Relaxed surfaces of Cu3N6Sr8La4O6 (Immm)

Miller indices refer to the conventional cell with roughly a = 3.7 Å, b = 11.2 Å, c = 22.9 Å. A slab's termination, or an adsorbate's site, needn't be the most stable one. Unless it was free, the lattice is the bulk crystal's, which may come from another functional.

A (001) slab with Sr6O6 beyond the crystal's formula (3 Cu, 4 La, 6 N, 12 O and 14 Sr atoms), relaxed in r2SCAN:
39
Lattice="3.7316 0 0 0 11.1568 0 0 0 29.7257" pbc="T T F"
Sr 1.866 1.865 7.914
Sr 1.866 5.578 7.887
Sr 1.866 9.292 7.914
O 0 0 7.973
O 0 3.699 7.958
O 0 7.457 7.958
Sr 0 0 10.43
Sr 0 3.758 10.432
O 1.866 5.578 10.364
Sr 0 7.399 10.432
O 1.866 1.857 10.476
O 1.866 9.299 10.476
N 0 0 12.979
La 1.866 1.876 12.956
N 0 3.603 12.997
Sr 1.866 5.578 12.965
N 0 7.554 12.997
La 1.866 9.281 12.956
Cu 0 0 14.863
Cu 0 3.633 14.863
Cu 0 7.524 14.863
N 0 0 16.746
N 0 3.603 16.728
N 0 7.554 16.728
La 1.866 1.876 16.77
Sr 1.866 5.578 16.76
La 1.866 9.281 16.77
O 1.866 1.857 19.249
O 1.866 9.299 19.249
Sr 0 0 19.296
Sr 0 3.758 19.293
Sr 0 7.399 19.293
O 1.866 5.578 19.362
O 0 0 21.753
Sr 1.866 1.865 21.812
O 0 3.699 21.768
Sr 1.866 5.578 21.839
O 0 7.457 21.768
Sr 1.866 9.292 21.812

A (001) slab with Sr12O10 beyond the crystal's formula (6 Cu, 8 La, 12 N, 22 O and 28 Sr atoms), relaxed in r2SCAN:
76
Lattice="3.7316 0 0 0 22.3135 0 0 0 29.7257" pbc="T T F"
Sr 1.866 8.877 7.799
Sr 1.866 13.437 7.799
Sr 1.866 5.353 7.923
O 0 7.295 7.913
O 0 15.019 7.913
Sr 1.866 16.961 7.923
Sr 1.866 1.79 8.024
O 0 3.614 8.028
O 0 18.699 8.028
Sr 1.866 20.524 8.024
O 0 0 8.097
O 1.866 9.244 10.313
Sr 0 11.157 10.342
O 1.866 13.07 10.313
O 1.866 5.515 10.374
Sr 0 7.315 10.435
Sr 0 14.999 10.435
O 1.866 16.799 10.374
Sr 0 3.686 10.536
Sr 0 18.628 10.536
Sr 0 0 10.585
O 1.866 1.832 10.579
O 1.866 20.482 10.579
N 0 11.157 12.807
N 0 7.546 12.93
La 1.866 9.273 12.878
La 1.866 13.04 12.878
N 0 14.767 12.93
Sr 1.866 5.565 13.001
Sr 1.866 16.748 13.001
N 0 0 13.122
La 1.866 1.872 13.106
N 0 3.605 13.064
N 0 18.708 13.064
La 1.866 20.442 13.106
Cu 0 11.157 14.713
Cu 0 7.526 14.796
Cu 0 14.788 14.796
Cu 0 3.631 14.93
Cu 0 18.683 14.93
Cu 0 0 15.013
La 1.866 9.285 16.62
N 0 11.157 16.604
La 1.866 13.028 16.62
Sr 1.866 5.591 16.725
N 0 7.552 16.662
N 0 14.762 16.662
Sr 1.866 16.722 16.725
La 1.866 1.884 16.848
N 0 3.61 16.795
N 0 18.703 16.795
La 1.866 20.43 16.848
N 0 0 16.919
O 1.866 9.325 19.146
Sr 0 11.157 19.141
O 1.866 12.989 19.146
Sr 0 7.471 19.19
Sr 0 14.843 19.19
Sr 0 3.842 19.291
Sr 0 18.471 19.291
Sr 0 0 19.384
O 1.866 1.913 19.413
O 1.866 5.642 19.352
O 1.866 16.671 19.352
O 1.866 20.4 19.413
O 0 11.157 21.629
O 0 7.543 21.698
Sr 1.866 9.367 21.702
Sr 1.866 12.947 21.702
O 0 14.771 21.698
O 0 3.862 21.813
Sr 1.866 5.804 21.802
Sr 1.866 16.509 21.802
O 0 18.451 21.813
Sr 1.866 2.28 21.926
Sr 1.866 20.033 21.926

A (001) slab with Sr14O12 beyond the crystal's formula (6 Cu, 8 La, 12 N, 24 O and 30 Sr atoms), relaxed in r2SCAN:
80
Lattice="3.7316 0 0 0 22.3135 0 0 0 34.6408" pbc="T T F"
Sr 0 0 7.761
O 0 0 10.08
Sr 1.866 2.085 10.335
Sr 1.866 5.672 10.346
Sr 1.866 16.642 10.346
Sr 1.866 20.228 10.335
Sr 1.866 9.322 10.425
Sr 1.866 12.992 10.425
O 0 3.771 10.457
O 0 7.497 10.455
O 0 11.157 10.494
O 0 14.816 10.455
O 0 18.542 10.457
Sr 0 0 12.77
O 1.866 5.609 12.84
O 1.866 16.704 12.84
O 1.866 1.848 12.851
Sr 0 3.815 12.906
Sr 0 7.429 12.937
Sr 0 14.884 12.937
Sr 0 18.499 12.906
O 1.866 20.465 12.851
O 1.866 9.315 12.991
Sr 0 11.157 12.963
O 1.866 12.999 12.991
N 0 0 15.323
La 1.866 1.863 15.354
N 0 3.602 15.428
Sr 1.866 5.585 15.444
Sr 1.866 16.728 15.444
N 0 18.712 15.428
La 1.866 20.45 15.354
N 0 7.555 15.488
La 1.866 9.283 15.486
N 0 11.157 15.526
La 1.866 13.03 15.486
N 0 14.759 15.488
Cu 0 0 17.228
Cu 0 3.625 17.287
Cu 0 18.688 17.287
Cu 0 7.531 17.353
Cu 0 11.157 17.413
Cu 0 14.782 17.353
N 0 0 19.115
La 1.866 1.874 19.155
N 0 3.602 19.153
Sr 1.866 5.571 19.197
N 0 7.555 19.213
N 0 14.759 19.213
Sr 1.866 16.742 19.197
N 0 18.711 19.153
La 1.866 20.44 19.155
La 1.866 9.293 19.287
N 0 11.157 19.318
La 1.866 13.02 19.287
O 1.866 1.842 21.65
O 1.866 20.472 21.65
Sr 0 0 21.678
Sr 0 3.727 21.704
Sr 0 7.342 21.735
Sr 0 14.972 21.735
Sr 0 18.586 21.704
O 1.866 5.547 21.801
O 1.866 9.308 21.79
O 1.866 13.005 21.79
O 1.866 16.766 21.801
Sr 0 11.157 21.871
O 0 0 24.147
Sr 1.866 1.835 24.216
O 0 3.66 24.186
O 0 7.385 24.184
O 0 14.928 24.184
O 0 18.654 24.186
Sr 1.866 20.479 24.216
Sr 1.866 5.485 24.295
Sr 1.866 9.071 24.305
Sr 1.866 13.242 24.305
Sr 1.866 16.829 24.295
O 0 11.157 24.561
Sr 0 11.157 26.88

A (001) slab (3 Cu, 4 La, 6 N, 6 O and 8 Sr atoms), relaxed in r2SCAN:
27
Lattice="3.7316 0 0 0 11.1568 0 0 0 24.5322" pbc="T T F"
O 0 0 7.932
Sr 1.866 1.804 7.876
Sr 1.866 5.578 7.858
Sr 1.866 9.353 7.876
O 0 3.732 8.052
O 0 7.425 8.052
Sr 0 0 10.395
N 1.866 1.964 10.397
La 0 3.699 10.378
N 1.866 5.578 10.381
La 0 7.458 10.378
N 1.866 9.193 10.397
Cu 1.866 1.923 12.266
Cu 1.866 5.578 12.266
Cu 1.866 9.234 12.266
Sr 0 0 14.137
N 1.866 1.964 14.135
N 1.866 9.193 14.135
La 0 3.699 14.154
N 1.866 5.578 14.151
La 0 7.458 14.154
O 0 3.732 16.48
O 0 7.425 16.48
O 0 0 16.6
Sr 1.866 1.804 16.656
Sr 1.866 5.578 16.674
Sr 1.866 9.353 16.656

A (001) slab with Cu3La4N6Sr8O4 beyond the crystal's formula (12 Cu, 16 La, 24 N, 22 O and 32 Sr atoms), relaxed in r2SCAN:
106
Lattice="3.7316 0 0 0 22.3135 0 0 0 35.9162" pbc="T T F"
Sr 1.866 8.967 7.82
Sr 1.866 13.347 7.84
Sr 1.866 1.768 7.93
Sr 1.866 5.429 7.91
Sr 1.866 16.877 7.946
Sr 1.866 20.534 7.949
O 0 7.33 8.031
O 0 22.305 7.986
O 0 3.67 8.09
O 0 14.985 8.052
O 0 18.633 8.106
N 1.866 9.178 10.293
N 1.866 13.135 10.311
N 1.866 1.946 10.433
La 0 3.662 10.447
N 1.866 5.559 10.373
La 0 7.401 10.443
Sr 0 11.155 10.398
N 1.866 16.751 10.405
Sr 0 -0.001 10.462
La 0 14.908 10.47
La 0 18.648 10.474
N 1.866 20.36 10.45
Cu 1.866 9.236 12.194
Cu 1.866 13.081 12.213
Cu 1.866 1.911 12.305
Cu 1.866 5.559 12.266
Cu 1.866 16.752 12.299
Cu 1.866 20.393 12.323
N 1.866 5.574 14.139
La 0 7.457 14.108
N 1.866 9.194 14.064
Sr 0 11.162 14.106
N 1.866 13.128 14.084
La 0 14.863 14.139
N 1.866 1.959 14.168
La 0 3.692 14.163
N 1.866 16.738 14.177
La 0 18.612 14.194
N 1.866 20.343 14.187
Sr 0 22.306 14.197
O 0 3.715 16.606
O 0 7.461 16.566
Sr 1.866 9.337 16.63
O 0 14.858 16.609
O 0 18.593 16.649
Sr 1.866 1.825 16.696
Sr 1.866 5.589 16.655
O 0 11.163 16.68
Sr 1.866 12.991 16.653
Sr 1.866 16.723 16.703
Sr 1.866 20.473 16.719
O 0 22.307 16.745
Sr 0 3.753 19.22
O 1.866 5.585 19.171
Sr 0 7.419 19.197
Sr 0 11.168 19.213
O 1.866 16.729 19.236
O 1.866 1.864 19.31
O 1.866 9.299 19.267
O 1.866 13.034 19.307
Sr 0 14.901 19.264
Sr 0 18.555 19.286
Sr 0 22.302 19.262
O 1.866 20.431 19.35
N 0 3.619 21.749
Sr 1.866 5.586 21.719
N 0 7.549 21.729
La 1.866 9.28 21.722
N 0 11.154 21.74
N 0 0.005 21.777
La 1.866 1.886 21.753
La 1.866 13.029 21.777
N 0 14.764 21.832
Sr 1.866 16.729 21.81
La 1.866 20.435 21.808
N 0 18.698 21.852
Cu 0 3.668 23.611
Cu 0 7.499 23.593
Cu 0 11.14 23.617
Cu 0 0.019 23.65
Cu 0 14.81 23.703
Cu 0 18.656 23.723
La 1.866 9.244 25.443
La 1.866 12.984 25.446
N 0 0.019 25.543
La 1.866 1.917 25.469
N 0 3.632 25.483
Sr 1.866 5.58 25.454
N 0 7.532 25.466
N 0 11.141 25.511
Sr 1.866 16.737 25.518
La 1.866 20.491 25.473
N 0 14.756 25.605
N 0 18.714 25.624
O 1.866 1.908 27.826
O 1.866 9.259 27.811
O 1.866 5.587 27.931
O 1.866 12.907 27.865
O 1.866 20.562 27.885
Sr 0 0.149 28.006
Sr 0 3.81 27.986
Sr 0 7.358 27.967
Sr 0 11.015 27.97
Sr 0 14.545 28.076
Sr 0 18.925 28.096
